Relaxed structures: β-Al0.25In0.5Ga1.25O3/β-AlIn0.25Ga0.75O3 on β-Al0.75In0.5Ga0.75O3(−201)

Each layer is strained to the substrate's lattice, and an alloy is one ordered cell. In a superlattice, the layers' middles were held while the interfaces relaxed.

Bulk beta-AlIn0.25Ga0.75O3, strained in its (-201) plane (AlIn0.25Ga0.75O3), relaxed in r2SCAN:
{"group": "Pm", "cell": {"a": 5.771, "b": 3.084, "c": 12.175, "beta": 101.28}, "sites": [["Al", "1a", 0.196, 0, 0.909], ["Al", "1a", 0.3323, 0, 0.6687], ["Al", "1b", 0.2939, 0.5, 0.1459], ["Al", "1b", 0.6847, 0.5, 0.8416], ["Ga", "1a", 0.7841, 0, 0.0785], ["Ga", "1b", 0.2118, 0.5, 0.4227], ["Ga", "1b", 0.8204, 0.5, 0.6044], ["In", "1a", 0.675, 0, 0.3401], ["O", "1a", 0.0984, 0, 0.1472], ["O", "1a", 0.28, 0, 0.5085], ["O", "1a", 0.4308, 0, 0.8283], ["O", "1a", 0.5356, 0, 0.1569], ["O", "1a", 0.767, 0, 0.5203], ["O", "1a", 0.8895, 0, 0.8409], ["O", "1b", 0.1359, 0.5, 0.6687], ["O", "1b", 0.2397, 0.5, 0.9865], ["O", "1b", 0.4033, 0.5, 0.315], ["O", "1b", 0.5744, 0.5, 0.6844], ["O", "1b", 0.7308, 0.5, 0.9947], ["O", "1b", 0.9163, 0.5, 0.3378]]}

A superlattice of the two layers (15 Al, 24 Ga, 9 In and 72 O atoms), relaxed in r2SCAN:
120
Lattice="15.0489 0 0 0 3.084 0 5.9556 0 28.1311" pbc="T T T"
Al 10.009 0 0.001
Al 2.247 1.542 0.049
In 5.131 0 0.071
Al 12.657 1.542 0.052
O 13.343 0 0.975
O 10.97 1.542 0.977
O 3.185 0 1.101
O 5.957 1.542 1.203
O 8.566 0 1.266
O 0.819 1.542 1.258
Ga 15.016 0 1.838
Ga 7.668 1.542 1.82
Ga 11.084 1.542 2.839
Ga 3.413 0 2.973
O 10.281 0 3.461
O 2.606 1.542 3.557
O 12.758 1.542 3.553
O 15.352 0 3.708
O 7.531 1.542 3.692
O 5.066 0 3.817
In 8.587 0 4.8
In 13.45 0 4.773
Al 1.23 1.542 4.777
Ga 5.724 1.542 4.802
O 1.86 0 5.724
O 14.61 1.542 5.82
O 6.689 0 5.9
O 9.3 1.542 5.995
O 4.289 1.542 6.097
O 11.808 0 6.154
Ga 3.461 0 6.664
Ga 10.952 1.542 6.709
Ga 14.605 1.542 7.672
Ga 6.914 0 7.767
O 13.749 0 8.224
O 6.101 1.542 8.357
O 16.268 1.542 8.375
O 3.797 0 8.525
O 8.565 0 8.614
O 10.972 1.542 8.554
In 12.071 0 9.572
In 16.954 0 9.599
Al 4.714 1.542 9.562
Ga 9.208 1.542 9.626
O 5.341 0 10.52
O 3.053 1.542 10.609
O 10.171 0 10.674
O 12.761 1.542 10.779
O 15.288 0 10.93
O 7.775 1.542 10.882
Ga 6.946 0 11.44
Ga 14.422 1.542 11.454
Ga 10.389 0 12.522
Ga 3.074 1.542 12.456
O 17.253 0 12.991
O 9.592 1.542 13.116
O 4.731 1.542 13.173
O 7.31 0 13.292
O 14.424 1.542 13.292
O 12.022 0 13.382
In 15.531 0 14.298
Al 8.231 1.542 14.335
In 5.443 0 14.387
Ga 12.655 1.542 14.384
O 8.886 0 15.295
O 13.628 0 15.41
O 6.613 1.542 15.378
O 16.244 1.542 15.488
O 3.743 0 15.676
O 11.19 1.542 15.657
Al 10.44 0 16.148
Ga 17.906 1.542 16.157
Ga 6.695 1.542 17.229
Ga 13.864 0 17.263
O 5.775 0 17.673
O 12.999 1.542 17.792
O 10.608 0 17.957
O 17.879 1.542 17.998
O 15.515 0 18.082
O 8.304 1.542 18.072
In 4.03 0 18.95
Al 8.995 0 18.977
Al 11.601 1.542 18.981
Al 16.177 1.542 19.013
O 12.315 0 19.925
O 9.952 1.542 19.916
O 17.12 0 19.989
O 4.859 1.542 20.076
O 7.507 0 20.178
O 14.714 1.542 20.195
Al 13.938 0 20.705
Ga 6.579 1.542 20.652
Ga 17.363 0 21.845
Ga 10.175 1.542 21.774
O 9.312 0 22.3
O 16.504 1.542 22.369
O 14.115 0 22.518
O 6.387 1.542 22.515
O 11.799 1.542 22.63
O 19.019 0 22.655
Al 12.489 0 23.529
In 7.548 0 23.556
Al 15.119 1.542 23.575
Al 19.695 1.542 23.562
O 15.836 0 24.509
O 13.466 1.542 24.505
O 5.593 0 24.592
O 8.392 1.542 24.672
O 11.021 0 24.767
O 18.231 1.542 24.788
Al 17.454 0 25.308
Ga 10.107 1.542 25.28
Ga 13.66 1.542 26.374
Ga 5.846 0 26.468
O 12.799 0 26.902
O 20.025 1.542 26.99
O 17.606 0 27.127
O 9.933 1.542 27.15
O 15.281 1.542 27.231
O 7.52 0 27.267
